Relaxed structures from a DFT study of these cases:
- Mg on In's site with added H near the interface of amorphous Al2O3 on amorphous In3GaZn2O8
- Mg on In's site near the interface of amorphous Al2O3 on amorphous In3GaZn2O8

They can include metastable forms and reference structures, such as a clean host or a free molecule. Learned potentials proposed many of the starting structures, and made any amorphous part.

A periodic cell (Al52Ga10In29MgO158Zn20, net moment 1 μB), relaxed in HSE06:
270
Lattice="11 0 0 0 11 0 0 0 26.1985" pbc="T T T"
O 7.538 9.464 0.246
O 0.329 10.057 0.206
In 8.245 3.52 0.393
O 5.533 7.18 0.611
In 2.584 3.754 0.662
Zn 6.928 0.223 0.808
Zn 3.593 0.343 0.772
O 9.241 5.168 1.026
Ga 5.742 5.298 1.05
O 5.991 3.192 1.139
In 3.468 7.469 1.1
O 1.315 7.708 1.138
In 9.384 9.095 1.081
O 3.871 5.224 1.419
In 0.101 6.007 1.417
Zn 0.062 2.409 1.616
O 9.189 2.26 1.707
O 3.27 9.677 1.751
O 3.301 2.037 1.919
Zn 1.333 9.716 1.953
O 1.052 3.972 2.275
O 5.863 0.133 2.437
O 9.47 7.489 2.397
O 0.872 0.793 2.58
O 8.861 10.505 2.575
Zn 8.468 5.733 2.725
In 5.361 2.131 2.78
O 6.53 5.673 2.757
O 3.923 7.271 3.152
Zn 4.137 5.181 3.425
Ga 10.326 0.088 3.511
Ga 2.353 1.544 3.483
Zn 8.883 2.721 3.536
O 0.581 6.499 3.607
O 0.252 9.442 3.633
In 4.265 9.454 3.585
O 7.17 1.974 3.953
O 9.447 4.504 4.026
Ga 10.213 7.732 4.103
O 4.747 3.515 4.179
O 6.138 8.943 4.208
In 7.26 10.713 4.16
O 3.542 0.363 4.295
In 0.659 4.434 4.317
Zn 2.324 7.103 4.294
O 10.046 1.494 4.61
In 6.429 6.913 4.592
O 2.676 5.271 4.839
O 1.784 2.586 4.892
O 8.544 7.15 4.987
O 2.937 8.709 5.221
Zn 1.179 9.495 5.392
In 6.32 2.909 5.617
O 8.837 10.195 5.577
O 6.859 5.019 5.704
O 10.84 8.104 5.883
O 6.356 0.52 5.997
Zn 4.334 0.546 6.058
In 8.968 5 6.055
In 3.123 3.909 6.245
O 0.118 4.87 6.29
O 5.148 6.94 6.259
In 9.158 1.073 6.479
Zn 1.182 1.596 6.531
O 4.535 2.431 6.63
O 8.121 2.973 6.759
In 8.887 8.425 6.81
O 1.186 10.663 6.877
Zn 0.379 6.591 7.069
In 3.888 8.279 7.105
Zn 5.844 5.49 7.336
O 10.615 2.028 7.499
O 9.355 6.439 7.628
O 4.324 10.308 7.6
O 2.138 2.832 7.759
O 1.782 7.782 7.867
O 7.175 8.759 7.918
In 6.443 10.78 8.002
O 4.166 4.743 8.124
Ga 0.95 9.488 8.24
O 8.363 0.574 8.385
In 4.019 2.584 8.73
O 10.192 9.181 8.794
O 5.963 1.737 8.945
In 7.777 2.798 8.855
O 6.813 4.875 8.959
In 0.382 3.019 9.104
Zn 8.653 5.607 9.233
O 4.377 8.024 9.18
O 9.445 3.851 9.693
Zn 2.273 7.51 9.814
In 6.53 8.124 9.787
O 1.854 9.663 9.851
In 3.986 10.099 9.864
O 3.323 1.069 9.988
In 4.79 5.293 10.113
In 9.287 0.096 10.157
O 6.097 10.151 10.163
O 10.892 1.325 10.345
Ga 10.133 8.075 10.331
O 1.818 3.783 10.381
O 8.487 7.218 10.371
O 0.498 6.926 10.611
Zn 1.56 0.472 10.663
O 4.618 3.312 10.74
Zn 5.962 1.68 10.941
O 7.981 1.685 10.877
O 3.19 6.377 11.079
O 5.964 6.66 11.208
O 9.84 9.54 11.508
Ga 2.978 2.844 11.579
In 1.415 5.364 11.831
In 9.248 2.96 11.852
O 3.775 9.546 12.037
Zn 7.809 6.38 12.079
Mg 4.379 7.51 12.243
O 2.111 1.376 12.307
O 10.87 3.981 12.41
O 7.975 4.545 12.583
O 5.352 1.26 12.707
O 2.88 4.161 12.855
O 6.018 8.516 12.857
Zn 5.373 10.376 12.89
O 10.034 1.409 13.32
Ga 9.887 8.997 13.287
O 8.572 7.673 13.397
Ga 0.863 1.431 13.613
In 2.466 9.342 13.645
O 0.576 8.369 13.735
O 0.853 5.678 13.984
O 3.48 7.48 13.972
Al 10.969 4.201 14.136
Ga 5.873 2.135 14.205
O 5.702 3.973 14.219
Zn 3.923 4.733 14.24
Al 7.559 4.241 14.269
O 7.69 2.439 14.465
O 1.374 10.914 14.525
In 7.129 8.473 14.671
O 6.282 10.392 14.663
O 0.932 2.871 14.756
O 9.389 9.931 14.826
Al 0.711 7.075 14.944
O 9.443 4.489 14.998
In 9.134 1.105 15.207
O 7.301 5.716 15.37
O 3.053 9.345 15.717
O 10.155 7.25 15.833
Al 3.63 7.603 15.812
O 5.222 1.585 15.897
O 4.052 5.75 15.924
Al 8.986 5.916 15.975
O 5.621 7.66 15.976
O 1.904 6.848 16.19
Al 1.816 10.504 16.238
Al 6.101 0.064 16.272
Al 9.751 8.964 16.305
O 2.969 3.51 16.353
Al 5.776 5.839 16.411
Al 1.23 2.64 16.52
O 10.371 2.049 16.694
Al 2.367 5.174 16.705
O 8.064 8.508 16.661
O 7.78 0.42 16.752
O 2.031 1.115 16.873
O 0.281 9.702 16.922
Al 4.514 2.869 16.956
O 0.612 4.306 17.06
O 5.737 4.165 17.224
Al 9.78 3.553 17.43
O 5.478 9.848 17.393
O 8.888 5.132 17.546
Al 6.515 8.271 17.515
O 8.036 2.873 17.854
O 3.84 7.739 17.869
O 6.623 6.395 17.977
Al 7.257 4.441 18.13
O 2.576 10.249 18.216
Al 7.897 1.21 18.332
Al 4.068 9.393 18.34
O 4.204 2.008 18.444
O 2.519 5.309 18.457
Al 2.533 1.122 18.702
Al 0.823 9.617 18.664
O 1.415 2.565 18.8
Al 2.693 6.964 18.955
Al 1.083 4.37 19.083
O 6.459 0.604 19.17
O 10.191 3.486 19.213
O 1.308 7.999 19.16
O 9.318 0.872 19.343
O 6.786 8.541 19.261
O 10.138 9.094 19.268
Al 10.877 1.842 19.539
O 0.016 5.755 19.456
O 0.77 0.2 19.561
Al 7.19 6.81 19.703
O 7.479 4.754 19.882
Al 10.645 7.443 19.911
Al 5.061 1.553 19.966
Al 9.414 5.048 19.966
O 8.902 6.818 20.035
O 4.503 9.379 20.137
Al 6.351 10.008 20.293
Al 9.463 10.354 20.257
O 3.332 0.895 20.396
O 3.408 6.791 20.555
O 1.816 4.319 20.904
O 5.906 6.407 20.883
O 5.884 2.855 20.969
O 7.951 10.221 21.06
O 0.428 1.903 21.275
Al 6.106 4.654 21.334
Al 4.799 7.787 21.296
O 5.546 0.39 21.385
Al 0.932 0.19 21.461
Al 3.77 10.501 21.476
O 9.81 4.648 21.643
Al 2.914 5.508 21.648
O 0.127 7.439 21.624
O 2.058 9.833 21.553
O 10.387 10.411 21.735
O 6.135 8.817 21.962
Al 1.345 3.105 22.09
O 4.33 4.586 22.221
Al 6.481 1.702 22.303
Al 1.672 8.161 22.392
Al 0.08 5.766 22.527
O 3.593 8.274 22.585
Al 7.525 9.594 22.649
O 8.138 2.306 22.697
O 7.15 4.862 22.841
O 1.854 6.31 22.806
O 2.73 2.42 23.016
Al 8.792 4.11 22.988
O 0.609 4.052 23.335
O 3.953 10.925 23.287
O 0.986 0.415 23.433
Al 10.417 10 23.429
Al 4.112 3.402 23.522
O 8.941 8.909 23.465
O 7.002 0.096 23.56
O 5.554 2.387 23.691
O 9.78 5.899 23.765
Al 2.618 0.857 23.876
O 0.708 8.806 23.86
O 4.968 6.445 24.091
Al 6.512 5.771 24.242
Al 4.103 7.911 24.214
Al 8.514 1.506 24.258
Al 5.383 10.81 24.337
Al 9.206 7.391 24.413
O 9.801 0.32 24.56
O 9.32 3.363 24.604
O 7.512 7.127 24.834
O 5.347 9.107 24.807
Al 0.057 3.822 24.968
O 3.988 3.385 25.305
Al 0.505 0.588 25.354
O 2.781 8.052 25.35
O 2.324 0.602 25.55
O 7.436 1.789 25.649
Al 5.662 2.574 25.596
O 6.578 4.634 25.594
Al 0.978 8.405 25.623
O 5.166 0.756 25.828
O 10.218 7.781 25.793
Al 6.505 8.218 25.815
O 0.424 2.303 25.854
O 1.005 4.914 25.979

A periodic cell (Al52Ga10In29MgO158Zn20, charge -1), relaxed in HSE06:
270
Lattice="11 0 0 0 11 0 0 0 26.1985" pbc="T T T"
O 7.546 9.465 0.24
O 0.338 10.058 0.204
In 8.249 3.523 0.398
O 5.539 7.189 0.614
In 2.591 3.754 0.66
Zn 6.938 0.222 0.811
Zn 3.6 0.339 0.773
O 9.247 5.168 1.036
Ga 5.75 5.306 1.049
O 5.996 3.188 1.13
In 3.47 7.47 1.101
O 1.313 7.704 1.134
In 9.384 9.082 1.09
O 3.877 5.227 1.412
In 0.109 6 1.431
Zn 0.064 2.414 1.618
O 9.191 2.265 1.716
O 3.271 9.675 1.754
O 3.299 2.036 1.914
Zn 1.334 9.71 1.958
O 1.054 3.98 2.274
O 5.866 0.129 2.429
O 9.467 7.485 2.413
O 0.873 0.796 2.577
O 8.863 10.498 2.578
Zn 8.473 5.722 2.743
In 5.369 2.125 2.773
O 6.534 5.674 2.754
O 3.908 7.267 3.152
Zn 4.142 5.179 3.426
Ga 10.333 0.083 3.506
Ga 2.356 1.546 3.486
Zn 8.884 2.706 3.556
O 0.575 6.499 3.616
O 0.254 9.438 3.637
In 4.255 9.442 3.6
O 7.168 1.959 3.955
O 9.447 4.492 4.04
Ga 10.2 7.727 4.131
O 4.757 3.512 4.158
O 6.136 8.932 4.196
In 7.257 10.705 4.181
O 3.539 0.358 4.292
In 0.658 4.433 4.324
Zn 2.318 7.099 4.313
O 10.036 1.466 4.621
In 6.437 6.907 4.611
O 2.681 5.264 4.835
O 1.774 2.586 4.89
O 8.54 7.145 5.01
O 2.934 8.703 5.236
Zn 1.174 9.483 5.406
In 6.312 2.902 5.619
O 8.809 10.17 5.617
O 6.858 5.011 5.697
O 10.828 8.101 5.899
O 6.343 0.506 6.004
Zn 4.328 0.54 6.063
In 8.966 4.973 6.084
In 3.101 3.932 6.277
O 0.126 4.878 6.292
O 5.15 6.942 6.274
In 9.166 1.046 6.508
Zn 1.173 1.602 6.541
O 4.515 2.437 6.609
O 8.119 2.948 6.742
In 8.869 8.412 6.878
O 1.127 10.668 6.877
Zn 0.368 6.592 7.099
In 3.888 8.27 7.144
Zn 5.857 5.494 7.352
O 10.601 2.08 7.481
O 4.31 10.305 7.594
O 9.349 6.415 7.65
O 2.129 2.831 7.767
O 1.777 7.778 7.879
O 7.166 8.74 8.022
In 6.438 10.756 8.019
O 4.15 4.747 8.109
Ga 0.916 9.475 8.237
O 8.365 0.564 8.413
In 4.02 2.56 8.717
O 10.163 9.135 8.781
O 5.959 1.729 8.924
In 7.772 2.799 8.854
O 6.838 4.806 8.902
In 0.363 3.021 9.123
O 4.359 8.052 9.217
Zn 8.608 5.612 9.273
O 9.437 3.853 9.719
O 1.803 9.663 9.843
Zn 2.256 7.557 9.871
In 3.95 10.101 9.884
O 3.279 1.063 9.953
In 6.515 8.173 9.964
In 4.691 5.28 10.111
In 9.248 0.11 10.223
O 6.069 10.223 10.174
O 10.878 1.31 10.323
Ga 10.106 8.066 10.346
O 1.793 3.808 10.387
O 8.465 7.21 10.42
O 0.479 6.933 10.629
Zn 1.535 0.457 10.664
O 4.585 3.288 10.715
Zn 5.945 1.639 10.925
O 7.965 1.708 10.896
O 3.165 6.403 11.118
O 5.934 6.528 11.148
O 9.815 9.526 11.53
Ga 2.952 2.847 11.567
In 9.217 3.009 11.876
In 1.407 5.385 11.862
O 3.73 9.52 11.981
Zn 7.739 6.441 12.16
O 2.091 1.383 12.286
Mg 4.484 7.55 12.261
O 10.853 4.011 12.441
O 7.968 4.574 12.64
O 5.349 1.21 12.687
O 6.215 8.528 12.652
O 2.878 4.157 12.849
Zn 5.488 10.299 12.768
O 10.035 1.431 13.309
Ga 9.907 8.953 13.31
O 8.68 7.573 13.527
Ga 0.86 1.431 13.607
In 2.506 9.339 13.623
O 0.613 8.359 13.747
O 0.876 5.667 14.031
O 3.536 7.489 13.97
Ga 5.882 2.051 14.195
O 5.686 3.9 14.233
Al 10.97 4.202 14.171
Zn 3.939 4.711 14.226
Al 7.52 4.208 14.298
O 7.696 2.413 14.467
In 7.058 8.486 14.54
O 1.393 10.915 14.503
O 6.33 10.437 14.672
O 0.944 2.863 14.758
O 9.445 9.951 14.819
Al 0.733 7.079 14.971
O 9.469 4.463 15.097
In 9.15 1.09 15.203
O 7.287 5.668 15.393
O 3.058 9.344 15.721
Al 3.652 7.606 15.794
O 5.251 1.575 15.922
O 4.062 5.738 15.912
O 10.2 7.249 15.885
Al 8.972 5.961 15.974
O 5.627 7.658 15.958
O 1.937 6.857 16.205
Al 1.815 10.503 16.208
Al 6.147 0.06 16.277
Al 9.751 8.964 16.287
O 2.983 3.501 16.356
Al 5.772 5.843 16.418
Al 1.247 2.635 16.522
O 8.069 8.479 16.601
O 10.389 2.051 16.699
Al 2.393 5.173 16.693
O 7.825 0.411 16.778
O 2.042 1.103 16.869
O 0.289 9.71 16.916
Al 4.533 2.866 16.951
O 0.636 4.314 17.053
O 5.732 4.175 17.248
Al 9.79 3.593 17.362
O 5.501 9.85 17.393
Al 6.541 8.28 17.477
O 8.898 5.175 17.568
O 8.049 2.898 17.822
O 3.863 7.737 17.87
O 6.625 6.407 17.975
Al 7.269 4.46 18.119
O 2.595 10.252 18.236
Al 7.918 1.241 18.327
Al 4.084 9.394 18.323
O 4.21 2.01 18.444
O 2.535 5.31 18.451
Al 0.836 9.625 18.649
Al 2.546 1.121 18.691
O 1.432 2.569 18.787
Al 2.699 6.969 18.938
Al 1.085 4.377 19.054
O 6.476 0.629 19.167
O 10.206 3.505 19.175
O 1.317 8.007 19.154
O 6.81 8.558 19.239
O 10.149 9.106 19.264
O 9.324 0.898 19.354
Al 10.885 1.86 19.512
O 0.034 5.768 19.454
O 0.772 0.208 19.55
Al 7.2 6.83 19.688
O 7.484 4.758 19.878
Al 9.424 5.056 19.93
Al 10.654 7.455 19.899
Al 5.069 1.566 19.96
O 8.912 6.826 20.027
O 4.521 9.388 20.132
Al 9.476 10.371 20.247
Al 6.367 10.022 20.269
O 3.336 0.909 20.402
O 3.413 6.803 20.546
O 1.823 4.325 20.896
O 5.917 6.422 20.873
O 5.89 2.865 20.97
O 7.962 10.23 21.051
O 0.437 1.912 21.26
Al 6.124 4.667 21.317
Al 4.806 7.8 21.282
Al 0.944 0.2 21.438
O 5.557 0.398 21.378
Al 3.782 10.512 21.465
O 9.813 4.656 21.62
Al 2.921 5.515 21.633
O 0.132 7.452 21.616
O 2.069 9.841 21.551
O 10.399 10.424 21.728
O 6.145 8.821 21.96
Al 1.351 3.113 22.078
O 4.338 4.599 22.217
Al 6.489 1.71 22.297
Al 1.679 8.167 22.383
Al 0.082 5.773 22.503
O 3.601 8.272 22.582
Al 7.534 9.603 22.637
O 8.147 2.314 22.693
O 7.158 4.871 22.836
O 1.856 6.313 22.794
O 2.735 2.43 23.014
Al 8.805 4.124 22.977
O 0.605 4.053 23.325
O 3.961 10.931 23.28
O 0.992 0.421 23.431
Al 10.43 10.012 23.42
Al 4.121 3.411 23.514
O 8.951 8.921 23.455
O 7.008 0.1 23.554
O 5.563 2.394 23.687
O 9.782 5.909 23.745
Al 2.625 0.864 23.869
O 0.714 8.81 23.856
O 4.971 6.444 24.107
Al 6.52 5.775 24.239
Al 4.106 7.911 24.212
Al 8.525 1.518 24.254
Al 5.39 10.811 24.329
Al 9.212 7.402 24.4
O 9.809 0.328 24.556
O 9.325 3.373 24.601
O 7.518 7.136 24.825
O 5.348 9.11 24.804
Al 0.065 3.822 24.962
O 3.996 3.388 25.299
O 2.784 8.053 25.349
Al 0.514 0.589 25.351
O 2.334 0.607 25.545
O 7.445 1.792 25.645
Al 5.666 2.57 25.591
O 6.593 4.647 25.598
Al 0.979 8.406 25.62
O 5.172 0.755 25.821
O 10.217 7.786 25.787
Al 6.508 8.222 25.81
O 0.427 2.304 25.853
O 1.01 4.913 25.976

A periodic cell (Al52Ga10HIn29MgO158Zn20, charge -2), relaxed in r2SCAN:
271
Lattice="11 0 0 0 11 0 0 0 26.1985" pbc="T T T"
O 7.54 9.472 0.238
O 0.337 10.067 0.203
In 8.244 3.522 0.384
In 2.557 3.755 0.64
O 5.55 7.17 0.629
Zn 6.935 0.233 0.818
Zn 3.589 0.348 0.774
O 9.218 5.189 1.019
Ga 5.734 5.275 1.048
O 5.963 3.189 1.138
In 3.471 7.466 1.105
In 9.392 9.104 1.089
O 1.313 7.729 1.151
O 3.854 5.229 1.41
In 0.088 6.024 1.429
Zn 0.047 2.426 1.624
O 9.178 2.26 1.715
O 3.268 9.683 1.743
O 3.279 2.047 1.905
Zn 1.333 9.719 1.965
O 1.034 3.993 2.268
O 5.849 0.118 2.425
O 9.443 7.495 2.421
O 0.863 0.804 2.566
O 8.853 10.527 2.569
Zn 8.457 5.726 2.737
In 5.332 2.125 2.795
O 6.523 5.644 2.753
O 3.922 7.276 3.166
Zn 4.139 5.203 3.426
Ga 10.325 0.098 3.515
Ga 2.335 1.567 3.485
Zn 8.867 2.743 3.548
O 0.567 6.523 3.618
O 0.246 9.449 3.637
In 4.272 9.469 3.59
O 7.159 1.981 3.934
O 9.444 4.518 4.032
Ga 10.183 7.74 4.145
O 4.728 3.538 4.179
O 6.154 8.935 4.197
In 7.264 10.721 4.175
O 3.558 0.401 4.267
In 0.653 4.448 4.33
Zn 2.305 7.137 4.31
O 10.042 1.51 4.602
In 6.425 6.9 4.599
O 2.667 5.302 4.82
O 1.77 2.599 4.901
O 8.535 7.154 5.029
O 2.93 8.739 5.226
Zn 1.163 9.504 5.412
In 6.315 2.899 5.638
O 8.839 10.182 5.592
O 6.855 5.016 5.686
O 10.832 8.117 5.908
O 6.327 0.523 5.976
Zn 4.298 0.552 6.058
In 8.965 4.991 6.103
In 3.127 3.969 6.263
O 0.131 4.896 6.307
O 5.141 6.942 6.272
In 9.217 1.058 6.505
Zn 1.203 1.633 6.577
O 4.5 2.433 6.609
O 8.151 2.955 6.718
In 8.868 8.434 6.908
O 1.097 10.696 6.879
Zn 0.38 6.607 7.116
In 3.884 8.28 7.152
Zn 5.887 5.524 7.359
O 10.624 2.111 7.514
O 4.294 10.327 7.57
O 9.369 6.44 7.672
O 2.133 2.889 7.776
O 1.769 7.801 7.888
In 6.432 10.787 8
O 4.165 4.778 8.086
O 7.168 8.768 8.067
Ga 0.917 9.5 8.255
O 8.387 0.567 8.384
In 4.029 2.592 8.732
O 10.159 9.162 8.807
O 5.98 1.77 8.877
In 7.82 2.805 8.854
O 6.885 4.795 8.855
In 0.399 3.08 9.16
O 4.331 8.085 9.229
Zn 8.611 5.639 9.298
O 9.465 3.888 9.745
O 3.275 1.07 9.917
Zn 2.298 7.574 9.897
O 1.774 9.693 9.873
In 3.936 10.112 9.887
In 4.7 5.3 10.093
In 6.58 8.283 10.088
In 9.29 0.089 10.194
O 6.06 10.347 10.15
O 10.884 1.358 10.36
O 1.859 3.831 10.431
Ga 10.149 8.056 10.376
O 8.515 7.207 10.457
O 0.533 6.931 10.639
Zn 1.554 0.517 10.674
O 4.635 3.296 10.724
Zn 5.979 1.554 10.881
O 7.986 1.686 10.869
O 6.006 6.528 11.036
O 3.205 6.417 11.146
O 9.83 9.522 11.542
Ga 3.032 2.904 11.652
In 9.251 2.957 11.896
In 1.455 5.392 11.931
O 3.744 9.531 11.974
Zn 7.696 6.337 12.153
O 2.152 1.41 12.303
Mg 4.549 7.496 12.312
O 6.283 8.621 12.448
O 10.888 3.976 12.48
O 5.342 1.227 12.664
O 8.006 4.514 12.7
Zn 5.466 10.326 12.753
O 2.97 4.204 12.938
O 10.057 1.374 13.276
Ga 9.87 8.922 13.313
H 5.543 6.178 13.427
O 8.653 7.514 13.509
Ga 0.877 1.452 13.588
In 2.474 9.374 13.595
O 0.584 8.353 13.742
Zn 4.362 5.109 13.831
O 3.448 7.557 13.963
O 0.851 5.667 14.055
Ga 5.893 2.006 14.202
Al 10.967 4.194 14.217
O 5.726 3.814 14.375
Al 7.528 4.148 14.358
In 6.974 8.361 14.447
O 7.735 2.337 14.456
O 1.357 10.919 14.492
O 6.283 10.332 14.645
O 0.93 2.842 14.782
O 9.421 9.917 14.821
Al 0.74 7.09 14.982
In 9.195 1.04 15.204
O 9.492 4.411 15.226
O 7.307 5.62 15.453
O 3.051 9.36 15.746
Al 3.63 7.606 15.79
O 5.254 1.503 15.92
O 4.05 5.738 15.871
O 10.209 7.237 15.9
O 5.611 7.643 15.943
Al 8.963 5.978 16.046
O 1.933 6.861 16.224
Al 1.786 10.493 16.188
Al 6.148 10.992 16.247
Al 9.724 8.943 16.296
O 2.959 3.452 16.414
Al 5.739 5.805 16.399
Al 1.266 2.619 16.545
Al 2.454 5.152 16.629
O 8.065 8.395 16.601
O 10.397 2.002 16.729
O 7.825 0.347 16.765
O 2.039 1.069 16.87
Al 4.53 2.833 16.91
O 0.271 9.704 16.912
O 0.616 4.298 17.05
Al 9.784 3.596 17.29
O 5.697 4.154 17.271
O 5.502 9.823 17.399
Al 6.53 8.248 17.467
O 8.896 5.183 17.643
O 8.029 2.884 17.76
O 3.862 7.73 17.869
O 6.59 6.39 17.979
Al 7.244 4.44 18.115
Al 7.907 1.227 18.29
Al 4.074 9.384 18.317
O 2.586 10.241 18.286
O 4.214 1.972 18.423
O 2.536 5.296 18.414
Al 0.824 9.615 18.644
Al 2.554 1.11 18.678
O 1.427 2.548 18.775
Al 2.681 6.952 18.908
Al 1.079 4.37 18.998
O 10.187 3.487 19.142
O 1.3 7.995 19.146
O 6.476 0.62 19.165
O 6.814 8.55 19.237
O 9.292 0.893 19.35
O 10.125 9.093 19.255
Al 10.862 1.852 19.481
O 0.036 5.757 19.452
O 0.73 0.19 19.55
Al 7.188 6.821 19.68
Al 5.061 1.557 19.944
O 7.459 4.728 19.878
Al 9.415 5.034 19.881
Al 10.638 7.442 19.888
O 8.898 6.809 20.027
O 4.524 9.381 20.136
Al 6.367 10.019 20.249
Al 9.462 10.365 20.24
O 3.32 0.914 20.412
O 3.395 6.802 20.528
O 1.822 4.309 20.872
O 5.904 6.416 20.868
O 5.869 2.853 20.962
O 7.951 10.214 21.059
O 0.412 1.906 21.248
Al 6.113 4.659 21.294
Al 4.793 7.794 21.273
Al 0.925 0.195 21.418
O 5.548 0.383 21.378
Al 3.772 10.509 21.46
O 9.794 4.647 21.599
Al 2.908 5.505 21.606
O 0.113 7.454 21.611
O 2.057 9.838 21.551
O 10.383 10.414 21.731
O 6.133 8.794 21.992
Al 1.343 3.102 22.054
O 4.33 4.598 22.202
Al 6.466 1.703 22.282
Al 1.669 8.155 22.372
Al 0.067 5.763 22.482
O 3.589 8.258 22.582
Al 7.528 9.58 22.642
O 8.132 2.285 22.677
O 7.148 4.854 22.821
O 1.845 6.3 22.776
Al 8.785 4.081 22.941
O 2.727 2.416 22.999
O 0.599 4.04 23.308
O 3.952 10.915 23.288
O 0.974 0.415 23.442
Al 10.429 10.01 23.424
Al 4.105 3.411 23.499
O 8.949 8.911 23.471
O 7.007 0.086 23.572
O 5.552 2.393 23.68
O 9.799 5.901 23.754
Al 2.614 0.857 23.866
O 0.711 8.801 23.857
O 4.962 6.423 24.12
Al 8.485 1.475 24.246
Al 6.517 5.758 24.228
Al 4.101 7.895 24.208
Al 5.38 10.793 24.342
Al 9.215 7.387 24.409
O 9.793 0.32 24.571
O 9.303 3.367 24.584
O 7.517 7.115 24.834
O 5.339 9.092 24.821
Al 0.037 3.85 24.943
O 3.977 3.395 25.287
O 2.778 8.043 25.348
Al 0.5 0.609 25.356
O 2.324 0.629 25.551
Al 5.65 2.579 25.587
O 6.572 4.61 25.576
Al 0.981 8.405 25.621
O 7.428 1.781 25.652
O 5.155 0.758 25.822
O 10.221 7.772 25.803
Al 6.512 8.209 25.821
O 0.416 2.332 25.854
O 0.985 4.949 25.958
